Relaxed structures: amorphous Al61Si22Ge17 oxide

A learned potential made each cell by melting and quenching, and DFT then relaxed it at 0 K.

A cell of the glass, with its volume free (Al22Ge6O61Si8), relaxed in r2SCAN+rVV10:
97
Lattice="10.8579 0 0 0 10.8579 0 0 0 10.8579" pbc="T T T"
O 2.898 5.904 0.079
O 6.56 3.158 0.297
Al 1.313 9.304 0.294
O 4.763 1.093 0.538
O 7.011 7.954 0.469
Al 6.583 1.516 0.648
Si 5.811 7.023 0.938
O 9.415 8.691 0.909
O 4.397 7.806 1.044
Si 1.028 1.113 1.231
Si 2.95 7.059 1.259
O 1.655 7.954 1.276
O 0.436 10.42 1.499
O 3.642 3.566 1.784
O 0.323 2.363 1.894
Ge 4.063 1.849 2.018
O 2.475 0.939 2.055
O 6.124 6.144 2.214
Al 9.882 9.562 2.298
O 6.536 1.279 2.383
O 3.034 6.3 2.684
O 9.123 0.164 3.038
Ge 3.18 4.649 3.097
Ge 7.342 0.133 3.355
O 6.8 9.356 3.384
Al 0.465 2.874 3.53
O 9.521 8.404 3.582
O 4.155 1.669 3.74
O 1.473 4.404 3.673
Al 6.206 5.38 3.728
O 7.286 4.046 3.831
Al 2.669 0.7 3.965
O 9.618 2.66 4.043
O 9.668 5.226 4.092
Al 7.819 8.162 4.154
O 4.544 4.777 4.253
O 3.096 9.919 4.273
O 1.173 1.544 4.433
Si 8.71 3.955 4.527
O 6.911 6.715 4.711
Al 9.571 0.915 4.784
Ge 0.336 5.565 4.933
O 7.74 0.754 5.017
O 0.505 7.232 5.191
O 10.706 10.341 5.201
Al 10.199 8.62 5.343
O 8.401 8.6 5.732
Al 3.761 10.137 5.825
O 0.556 4.297 6.046
O 8.547 3.857 6.147
Al 4.262 4.79 6.072
Al 0.854 0.68 6.22
O 2.728 0.692 6.216
O 10.144 1.634 6.344
O 3.331 6.255 6.259
O 5.413 10.54 6.317
Al 6.823 0.698 6.538
O 3.581 3.35 6.548
O 5.986 5.036 6.52
Al 6.938 6.541 6.504
O 3.889 8.792 7.001
Al 10.537 3.247 7.144
Al 7.091 3.74 7.161
O 6.528 2.164 7.302
O 10.163 8.654 7.287
Al 2.969 2.067 7.432
O 8.468 6.512 7.426
Si 3.142 7.372 7.378
O 6.494 7.974 7.415
Al 8.363 8.402 7.525
O 1.656 7.832 7.741
Al 5.516 9.363 7.702
O 7.593 10.401 7.687
O 1.169 2.192 7.764
O 0.996 10.523 7.82
Si 0.599 8.96 8.197
O 10.012 4.139 8.504
O 3.894 6.869 8.722
O 3.587 1.314 8.846
O 7.319 4.484 8.756
Al 8.89 5.395 8.795
Al 0.546 1.017 8.976
O 9.703 0.806 9.15
O 4.424 4.244 9.278
O 8.45 8.875 9.344
O 5.281 9.988 9.287
Ge 8.308 10.707 9.306
Si 4.031 5.7 9.811
O 0.359 8.976 9.761
Ge 4.013 0.095 9.962
Al 6.084 4.223 9.957
O 8.931 6.455 10.19
O 1.23 1.249 10.526
O 5.555 5.926 10.553
O 2.832 9.938 10.64
O 7.479 0.301 10.719
Si 8.524 7.905 10.717

A cell of the glass, with its volume free (Al22Ge6O61Si8), relaxed in r2SCAN+rVV10:
97
Lattice="10.5897 0 0 0 10.5897 0 0 0 10.5897" pbc="T T T"
O 4.972 5.761 0.074
O 4.559 8.777 0.08
Al 2.77 8.655 0.229
Al 3.745 2.323 0.265
Al 5.654 7.423 0.319
O 9.901 5.105 0.492
O 2.672 6.922 0.565
Al 5.602 10.094 0.599
Si 3.439 5.561 0.738
O 5.246 3.34 0.787
O 7.026 8.626 0.805
O 0.262 8.028 0.989
O 0.268 0.465 1.338
Ge 9.35 3.658 1.3
O 2.617 1.796 1.376
Al 9.991 9.495 1.358
O 2.424 9.731 1.572
O 7.664 3.448 1.736
Si 1.817 0.562 2.015
O 5.572 7.201 2.162
Si 6.119 3.475 2.252
O 3.402 5.111 2.294
O 8.554 6.851 2.301
O 5.482 10.409 2.265
O 10.436 2.983 2.399
Al 7.185 7.939 2.477
O 8.865 9.637 2.631
O 5.488 2.278 3.097
O 5.893 4.769 3.123
O 0.403 5.602 3.107
Al 4.808 6.106 3.326
O 1.515 0.963 3.546
Al 2.056 5.306 3.517
Si 5.701 0.742 3.551
Ge 9.608 6.522 3.646
Al 0.63 2.445 3.858
O 7.268 0.697 3.979
Si 8.084 9.896 4.019
O 7.096 8.619 4.087
O 3.22 6.53 4.181
O 10.44 7.855 4.402
O 1.829 3.755 4.453
O 4.767 0.399 4.813
O 8.377 5.779 4.766
O 5.586 6.517 5.025
O 10.039 2.195 5.117
O 8.98 9.999 5.327
Si 6.997 5.797 5.585
Al 3.854 6.897 5.817
Al 0.717 7.532 5.855
Al 2.322 3.757 6.145
O 6.533 4.356 6.176
O 0.662 5.792 6.16
Al 4.38 1.01 6.347
O 2.382 7.927 6.303
O 3.865 2.721 6.356
O 3.598 5.183 6.361
Si 10.204 1.784 6.636
Al 4.944 4.09 6.746
O 1.289 2.145 6.827
Ge 9.32 9.459 6.908
O 7.276 6.691 6.999
O 4.674 8.149 7.088
O 3.016 0.092 7.155
O 10.354 0.246 7.23
O 10.28 8.068 7.172
O 5.566 0.827 7.61
Al 6.354 8.118 7.58
Al 3.069 8.908 7.609
O 9.185 2.457 7.66
Ge 0.357 5.5 7.844
O 7.811 9.204 7.836
O 1.684 4.277 7.851
Ge 2.015 1.166 8.178
O 9.287 5.028 8.164
O 4.75 4.268 8.512
Al 7.964 6.249 8.677
Al 8.444 3.401 8.912
Al 3.035 4.008 8.864
O 3.148 2.258 9.037
Si 6.015 1.112 9.111
O 6.766 2.558 9.216
O 6.532 7.494 9.235
O 2.393 9.018 9.155
O 0.879 6.387 9.253
O 0.946 0.97 9.442
O 7.413 4.839 9.564
O 8.924 7.383 9.678
Al 7.918 8.983 9.796
O 6.782 10.43 9.786
Al 5.845 4.222 9.919
O 4.861 1.007 10.328
Al 10.135 0.992 10.376
O 9.334 2.61 10.372
O 9.258 10.033 10.366
O 2.89 4.225 10.559
Ge 10.33 6.731 10.581

A cell of the glass, with its volume free (Al22Ge6O61Si8), relaxed in r2SCAN+rVV10:
97
Lattice="10.8142 0 0 0 10.8142 0 0 0 10.8142" pbc="T T T"
O 8.311 8.053 0.031
O 5.186 1.031 0.086
O 5.535 7.633 0.136
O 2.4 7.466 0.325
Al 6.798 0.716 0.558
O 10.649 1.814 0.775
Al 4.051 8.059 0.758
O 3.65 9.855 0.779
O 9.709 4.447 0.998
O 5.302 4.16 1.077
O 10.523 6.937 1.193
O 9.802 9.861 1.359
O 6.967 10.015 1.423
Al 8.307 8.856 1.715
Al 1.36 7.235 1.773
Al 10.522 3.107 1.875
O 7.349 1.578 2.017
O 1.798 0.464 2.332
Al 9.205 5.719 2.267
O 1.372 8.896 2.415
Ge 5.996 4.685 2.531
O 3.818 8.068 2.535
Ge 0.232 10.293 2.477
O 7.759 4.531 2.582
O 8.356 7.247 2.621
Al 2.962 9.782 2.562
O 1.824 5.86 2.684
O 1.175 3.254 2.906
Al 7.223 0.073 3.046
O 5.692 6.299 2.973
O 9.521 2.529 3.193
Al 7.812 2.81 3.199
Al 2.177 1.847 3.378
O 3.807 2.333 3.391
O 8.187 9.552 3.521
O 10.098 5.088 3.628
O 6.1 3.239 3.739
O 5.686 0.412 3.811
Si 4.605 7.226 3.766
Ge 0.972 4.931 3.871
O 10.596 0.081 4.045
Si 5.103 1.954 4.2
O 3.459 10.315 4.173
Al 8.617 8.011 4.252
O 10.326 7.856 4.366
Al 9.73 1.48 4.592
O 3.73 6.19 4.573
O 5.365 8.351 4.587
O 7.931 1.393 4.68
O 1.986 1.332 5.138
Al 5.01 9.939 5.135
O 1.824 8.698 5.223
O 1.883 3.899 5.298
O 1.187 6.149 5.41
Si 0.598 7.725 5.534
Al 2.304 10.305 5.619
O 5.306 1.802 5.788
O 10.516 2.391 5.834
Al 2.802 5.434 5.775
O 7.895 7.711 5.772
Si 1.277 2.52 6.047
Al 6.895 1.094 6.171
O 6.529 10.161 6.275
O 3.86 9.976 6.613
O 3.834 5.04 7.045
O 0.098 7.994 7.032
Ge 7.652 8.844 7.042
O 1.198 10.561 7.112
O 7.683 1.808 7.496
O 8.983 9.882 7.511
O 1.729 2.406 7.606
O 4.399 7.586 7.762
Al 10.639 9.488 7.907
Si 3.947 9.112 8.021
Si 3.864 6.074 8.263
O 7.068 7.988 8.418
Ge 1.571 0.867 8.463
O 2.316 6.289 8.69
O 2.511 9.092 8.756
Si 7.666 2.276 8.99
O 10.786 0.456 9.114
O 4.806 9.98 9.121
O 9.104 3.044 9.433
O 4.844 5.54 9.392
O 9.897 5.982 9.446
O 6.425 3.085 9.498
Al 1.78 7.705 9.468
O 0.158 8.513 9.577
O 2.806 0.874 9.688
Al 6.883 7.273 9.973
O 8.01 0.994 10.07
Al 9.799 1.402 10.205
Al 9.022 4.685 10.184
Si 4.085 0.048 10.313
Al 5.865 4.519 10.279
O 7.4 5.493 10.305
Ge 9.888 7.411 10.409

A cell of the glass, with its volume free (Al22Ge6O61Si8), relaxed in r2SCAN+rVV10:
97
Lattice="10.497 0 0 0 10.497 0 0 0 10.497" pbc="T T T"
O 1.083 0.036 0.223
O 10.167 6.295 0.338
O 4.771 8.029 0.416
O 7.53 7.678 0.469
Si 1.168 5.551 0.705
Si 5.991 7.036 0.704
O 2.171 6.795 0.826
O 7.72 10.384 0.896
Si 8.047 3.11 0.966
Al 6.232 0.747 1.186
O 1.804 2.274 1.214
O 7.83 4.724 1.201
Al 9.462 7.65 1.365
O 9.501 2.785 1.496
O 6.877 2.306 1.904
Al 1.019 10.158 2.03
O 0.958 4.798 2.112
O 2.71 9.877 2.151
Al 0.55 2.812 2.313
O 6.12 6.657 2.354
O 10.41 8.785 2.379
O 5.306 0.058 2.453
Ge 7.65 5.566 2.71
O 8.85 6.798 2.848
O 0.321 0.985 2.969
Si 3.959 10.075 3.116
Al 6.212 2.943 3.387
O 4.508 3.441 3.497
O 7.133 4.371 3.835
Al 1.429 5.21 3.798
O 3.132 5.943 3.846
O 4.099 8.495 3.816
O 0.973 6.935 3.945
Al 5.653 7.616 3.867
O 6.784 8.902 3.943
O 0.877 3.387 3.964
Al 10.468 8.349 4.246
O 3.659 0.571 4.381
Al 9.861 0.84 4.403
Al 4.443 4.996 4.438
Al 2.56 7.679 4.393
O 1.52 9.299 4.584
O 8.583 1.938 4.682
O 9.189 9.671 4.674
O 6.033 1.953 4.84
O 5.611 6.256 4.944
Al 4.318 2.414 5.127
Si 7.646 9.351 5.185
Al 2.185 0.387 5.429
Al 1.313 3.226 5.648
O 1.464 4.995 5.645
O 0.473 1.058 5.767
O 2.717 2.227 5.783
O 4.789 4.064 5.885
Ge 7.441 1.872 5.991
O 10.084 7.387 5.991
O 8.07 5.62 6.109
O 7.027 0.056 6.151
Al 6.377 5.004 6.299
O 2.491 7.462 6.302
O 7.598 8.182 6.251
Al 1.027 6.405 6.552
Si 8.595 7.001 6.688
O 7.085 3.34 6.945
O 2.601 10.27 6.982
O 0.522 3.063 7.189
Ge 3.105 8.721 7.448
O 8.715 1.697 7.522
Ge 10.467 1.33 7.588
O 4.823 8.758 7.57
Al 5.942 10.1 7.638
O 5.225 1.218 7.652
O 6.052 5.566 7.905
O 0.583 5.799 8.118
O 0.048 10.163 8.065
O 8.689 7.153 8.294
Al 8.066 3.144 8.433
Al 0.527 3.951 8.714
O 7.246 9.685 8.673
O 9.255 4.33 8.924
Si 4.986 5.246 9.035
O 3.692 6.213 8.96
Ge 4.514 1.931 9.099
O 4.609 3.665 9.133
Al 9.625 6.031 9.137
O 2.231 8.491 9.076
O 2.791 1.574 9.234
O 0.332 2.113 9.34
Al 0.66 9.38 9.45
O 7.557 2.661 10.002
O 1.435 4.443 10.095
Ge 7.972 9.268 10.117
Al 3.286 7.402 10.153
Si 1.59 1.594 10.303
O 9.693 8.737 10.296
O 5.179 1.024 10.381
O 5.733 5.64 10.467

A cell of the glass, with its volume free (Al22Ge7O63Si8), relaxed in r2SCAN+rVV10:
100
Lattice="10.5859 0 0 0 10.5859 0 0 0 10.5859" pbc="T T T"
O 0.56 4.232 0.001
O 7.831 6.164 0.023
O 1.299 10.531 0.054
O 4.324 0.394 0.212
O 5.922 8.748 0.186
Al 0.631 2.417 0.332
Ge 6.244 2.382 0.401
O 7.726 3.388 0.444
O 2.393 8.209 0.59
O 6.89 0.61 0.704
Si 5.539 10.182 0.826
Al 2.617 6.552 1.139
Ge 7.725 4.936 1.236
O 2.203 1.772 1.357
Al 1.521 9.458 1.398
Al 0.161 4.689 1.595
O 4.225 6.493 1.728
O 5.602 2.671 1.989
O 10.522 3 1.953
O 9.237 5.368 2.098
O 1.228 6.027 2.23
O 0.039 8.668 2.189
O 9.239 0.709 2.409
O 7.886 8.672 2.442
O 5.23 9.775 2.366
O 6.811 5.183 2.665
Si 2.277 1.255 2.892
Ge 9.26 9.674 2.898
O 2.267 10.119 2.896
Al 9.984 2.053 3.331
Al 4.761 3.34 3.319
Si 4.328 6.499 3.332
Al 0.339 7.179 3.269
Ge 6.364 8.852 3.282
O 3.582 1.922 3.61
O 1.012 1.551 3.787
O 4.192 4.957 3.762
Al 8.221 5.256 3.778
O 8.78 3.498 3.888
O 5.803 7.246 3.902
O 3.271 7.569 3.93
O 9.37 6.719 4.109
Al 2.518 9.06 4.559
O 0.905 8.014 4.708
O 9.412 9.575 4.652
O 6.59 9.794 4.715
O 5.314 2.915 4.94
O 3.98 10.147 4.911
O 9.636 1.587 5.187
Al 4.157 1.522 5.332
O 7.206 5.317 5.284
Ge 9.454 7.88 5.517
Ge 8.889 3.098 5.603
Al 6.305 6.903 5.753
Si 5.327 9.768 5.771
O 9.955 4.357 6.049
Al 6.025 4.081 6.066
Al 9.713 0.184 6.242
O 7.795 7.873 6.172
O 2.699 1.603 6.279
O 1.917 9.599 6.283
O 5.43 0.683 6.449
O 5.211 8.271 6.369
O 5.148 5.703 6.508
O 7.477 2.957 6.554
O 10.415 6.783 6.714
O 9.856 9.058 6.912
O 8.13 0.346 7.014
Al 1.012 8.191 7.105
Si 2.078 0.45 7.183
Si 10.194 5.282 7.348
Al 6.726 1.501 7.441
O 5.362 3.023 7.475
O 2.378 7.134 7.518
O 0.437 0.607 7.571
Al 3.879 6.282 7.591
Al 8.073 9.235 7.763
O 0.91 4.778 8.022
O 8.818 5.34 8.235
O 6.387 9.744 8.254
O 2.883 0.188 8.544
O 3.621 4.706 8.475
O 7.171 7.403 8.538
Si 5.01 3.901 8.763
O 0.948 8.683 8.843
O 6.236 4.979 8.924
O 4.28 7.472 8.959
Si 7.557 5.892 9.053
Ge 5.751 8.386 9.087
O 7.088 1.755 9.17
O 8.94 9.815 9.31
Al 0.13 10.333 9.265
Al 1.899 4.366 9.361
Al 2.355 7.683 9.365
O 2.019 2.55 9.628
Al 8.305 0.77 9.992
Al 2.81 1.023 10.145
O 9.944 1.391 10.115
O 4.847 3.043 10.107
O 2.281 6.015 10.11

A cell of the glass, with its volume free (Al22Ge6O61Si8), relaxed in r2SCAN+rVV10:
97
Lattice="10.421 0 0 0 10.421 0 0 0 10.421" pbc="T T T"
O 0.949 5.092 0.127
Ge 3.81 0.138 0.17
Al 1.082 0.841 0.169
Al 3.316 5.8 0.28
O 3.551 4.015 0.44
Al 8.336 7.475 0.408
O 2.156 9.906 0.636
O 6.706 7.836 0.844
O 6.423 3.678 1.147
Ge 9.931 5.172 1.108
O 9.982 0.563 1.158
O 9.204 3.49 1.21
O 4.349 9.084 1.194
O 1.326 2.264 1.313
O 4.052 1.395 1.409
Ge 3.023 2.794 1.513
Al 2.704 8.285 1.464
O 8.943 6.483 1.833
Si 5.884 8.832 1.758
O 3.537 6.578 1.903
Si 7.707 3.331 1.961
O 6.509 10.3 1.99
Al 10.024 1.989 2.168
O 8.059 1.82 2.447
O 0.203 5.014 2.805
O 3.166 3.591 3.043
O 2.005 8.46 3.051
O 5.555 8.097 3.198
O 7.891 4.302 3.259
Al 4.47 6.613 3.373
Ge 7.068 0.621 3.526
O 5.416 5.203 3.633
Al 9.306 6.201 3.642
O 9.925 7.786 3.773
O 0.139 2.383 3.892
O 8.235 9.769 3.913
Si 0.856 8.493 4.164
Al 0.536 4.138 4.317
Si 6.826 4.971 4.317
O 5.51 0.166 4.458
O 2.663 1.413 4.539
Si 3.127 3.016 4.532
O 7.684 6.341 4.615
O 0.51 9.989 4.646
O 7.495 1.798 4.84
O 4.051 7.298 4.939
Al 5.188 8.789 4.859
Al 0.938 1.162 5.013
O 4.597 2.692 5.168
O 10.102 5.404 5.165
O 2 3.888 5.265
Al 4.161 0.853 5.5
O 1.311 7.633 5.573
Ge 8.265 9.252 5.561
O 6.793 4.233 5.721
O 6.657 8.462 5.839
O 3.788 9.57 5.8
Al 2.951 8.066 6.152
Si 7.905 1.633 6.389
Al 7.408 6.829 6.408
O 9.029 7.907 6.354
Al 5.606 3.319 6.505
Al 10.263 6.611 6.463
O 8.361 0.107 6.731
O 0.998 1.251 6.778
O 9.09 2.578 6.861
O 3.616 1.379 7.162
O 6.433 1.854 7.194
O 5.996 6.331 7.249
O 8.627 5.825 7.318
O 4.321 4.114 7.433
O 3.507 7.179 7.569
Al 2.226 0.349 7.757
O 1.988 9.049 7.833
Al 0.047 2.333 7.939
Ge 4.556 5.826 8.02
O 0.754 6.306 7.993
O 1.668 3.336 8.311
Al 3.413 2.708 8.429
O 9.951 4.072 8.69
Si 8.514 4.933 8.657
Al 2.084 7.458 8.653
Al 6.091 1.209 8.94
O 7.154 4.136 8.884
Si 1.129 4.834 8.877
O 2.701 5.448 8.986
O 10.38 1.036 9.191
O 5.007 2.583 9.315
O 4.973 10.319 9.326
O 2.569 1.211 9.4
O 7.61 1.016 9.652
O 5.005 5.692 9.77
Al 5.761 4.044 10.013
O 8.782 5.887 9.99
Al 8.996 0.124 10.09
O 9.091 8.816 10.096
O 2.414 7.425 10.359
